Relaxed point defects in YSc3O6 (Ia-3)

Each is one defect in a periodic cell, named by the atoms that it adds and removes. Nearby atoms may have rearranged, and its site needn't be the most stable one. Unless it was free, the lattice is the bulk crystal's, which may come from another functional.

One interstitial O atom (O97Sc48Y16, charge -2), relaxed in r2SCAN:
161
Lattice="-10.0317 -10.0317 0 -10.0317 0 -10.0317 0 -10.0317 -10.0317" pbc="T T T"
Y -19.944 -19.944 -19.944
O -11.495 -11.333 -19.03
O -18.672 -18.672 -18.671
O -14.031 -13.559 -18.741
O -16.392 -16.061 -18.543
Sc -12.851 -15.048 -17.557
Sc -12.249 -10.016 -17.563
Sc -9.865 -7.636 -17.358
Sc -15.05 -12.537 -17.246
O -16.37 -13.997 -16.518
O -13.734 -11.064 -16.534
O -16.061 -18.543 -16.391
O -13.998 -16.519 -16.369
O -11.062 -11.526 -16.345
O -8.643 -9.095 -16.257
O -18.544 -16.391 -16.06
O -13.57 -13.73 -16.07
O -11.503 -8.726 -16.072
Y -15.064 -15.064 -15.063
Y -10.033 -5.046 -15.067
Sc -12.537 -17.246 -15.048
Sc -17.558 -12.851 -15.047
Sc -12.55 -12.241 -15.049
Y -10.077 -10.028 -14.981
Sc -7.53 -7.858 -15.011
O -13.559 -18.742 -14.03
O -16.519 -16.369 -13.996
O -11.519 -13.738 -14.043
O -8.56 -11.37 -13.999
O -13.547 -8.715 -14.043
O -11.064 -16.535 -13.733
O -16.071 -13.57 -13.73
O -14.044 -11.519 -13.738
O -11.049 -6.507 -13.72
O -13.73 -16.071 -13.57
O -18.742 -14.031 -13.558
O -6.335 -9.02 -13.555
O -9.017 -8.556 -13.646
O -8.715 -14.044 -13.546
O -11.378 -11.091 -13.525
Sc -15.048 -17.558 -12.85
Sc -10.028 -12.55 -12.852
Sc -17.246 -15.049 -12.536
Sc -12.241 -15.05 -12.549
Sc -12.853 -10.028 -12.55
Sc -7.839 -10.036 -12.531
Sc -2.795 -10.023 -12.527
Sc -12.237 -5.014 -12.545
Sc -10.016 -17.563 -12.248
Sc -15.05 -12.55 -12.24
Sc -5.014 -12.546 -12.236
Sc -10.035 -7.52 -12.212
O -11.333 -19.03 -11.494
O -8.727 -16.073 -11.502
O -13.739 -14.044 -11.518
O -16.345 -11.062 -11.526
O -6.338 -11.056 -11.521
O -11.35 -9.013 -11.519
O -8.708 -6.04 -11.51
O -11.091 -13.526 -11.378
O -14 -8.56 -11.369
O -4.001 -8.556 -11.366
O -19.031 -11.495 -11.332
O -9.014 -11.52 -11.349
O -6.033 -6.511 -11.341
O -11.054 -3.532 -11.35
O -11.527 -16.345 -11.062
O -16.535 -13.733 -11.063
O -13.527 -11.378 -11.091
O -3.532 -11.351 -11.053
O -11.522 -6.337 -11.056
O -6.508 -13.721 -11.048
O -8.541 -8.716 -11.026
Y -10.028 -14.982 -10.076
Y -5.047 -15.068 -10.032
Sc -12.551 -12.852 -10.027
Sc -17.563 -12.249 -10.015
Sc -7.521 -12.212 -10.034
Y -14.982 -10.077 -10.027
Y -10.035 -10.035 -10.034
Y -5.023 -10.027 -10.038
Sc -12.532 -7.839 -10.035
Sc -2.521 -7.815 -10.044
Sc -7.528 -7.214 -10.025
Y -10.039 -5.022 -10.027
Y -5.027 -5.007 -10.02
Sc -12.527 -2.795 -10.022
Sc -7.636 -17.359 -9.864
O -16.258 -8.642 -9.095
O -8.556 -13.646 -9.016
O -11.52 -11.35 -9.013
O -6.513 -8.709 -9.016
O -13.556 -6.335 -9.02
O -3.55 -6.332 -9.005
O -8.53 -3.759 -9.026
O -14.044 -13.547 -8.715
O -16.073 -11.502 -8.726
O -6.04 -11.511 -8.707
O -11.026 -8.541 -8.715
O -1.192 -8.514 -8.692
O -9.017 -6.513 -8.708
O -9.096 -16.258 -8.642
O -11.37 -13.999 -8.559
O -13.646 -9.017 -8.555
O -11.367 -4 -8.556
O -8.716 -11.026 -8.54
O -3.759 -9.027 -8.529
O -6.347 -6.043 -8.545
O -8.692 -1.192 -8.513
Sc -15.012 -7.529 -7.857
Sc -10.036 -12.532 -7.838
Sc -5.023 -7.524 -7.835
Sc -10.045 -2.521 -7.814
Sc -17.359 -9.864 -7.635
Sc -7.858 -15.012 -7.529
Sc -12.212 -10.035 -7.52
Sc -7.215 -10.025 -7.527
Sc -7.836 -5.023 -7.523
Sc -2.8 -5.026 -7.513
Sc -10.026 -7.527 -7.214
Sc -5.054 -2.48 -7.218
O -13.721 -11.049 -6.507
O -8.709 -9.017 -6.513
O -11.342 -6.032 -6.511
O -1.334 -6.031 -6.493
O -6.34 -4.003 -6.506
O -9.02 -13.556 -6.334
O -11.057 -11.521 -6.336
O -6.043 -8.545 -6.346
O -4.004 -6.507 -6.339
O -9.005 -3.55 -6.331
O -6.511 -11.342 -6.032
O -11.512 -8.707 -6.039
O -8.546 -6.347 -6.042
O -3.532 -3.692 -6.035
O -6.494 -1.334 -6.031
Sc -2.481 -7.218 -5.052
Sc -12.546 -12.237 -5.014
Y -15.068 -10.033 -5.046
Y -10.028 -10.039 -5.021
Y -5.007 -10.02 -5.026
Sc -7.524 -7.835 -5.022
Y -10.021 -5.027 -5.006
Y -5.014 -5.013 -5.013
Sc -7.514 -2.799 -5.025
O -8.557 -11.366 -4
O -6.507 -6.34 -4.003
O -1.481 -3.697 -3.994
O -9.027 -8.53 -3.758
O -6.036 -3.532 -3.692
O -3.995 -1.481 -3.697
O -11.351 -11.053 -3.531
O -6.332 -9.005 -3.55
O -3.692 -6.036 -3.531
Sc -10.023 -12.527 -2.794
Sc -5.026 -7.513 -2.799
Sc -7.815 -10.045 -2.52
Sc -7.218 -5.053 -2.48
O -3.698 -3.995 -1.48
O -6.032 -6.493 -1.334
O -8.514 -8.692 -1.192
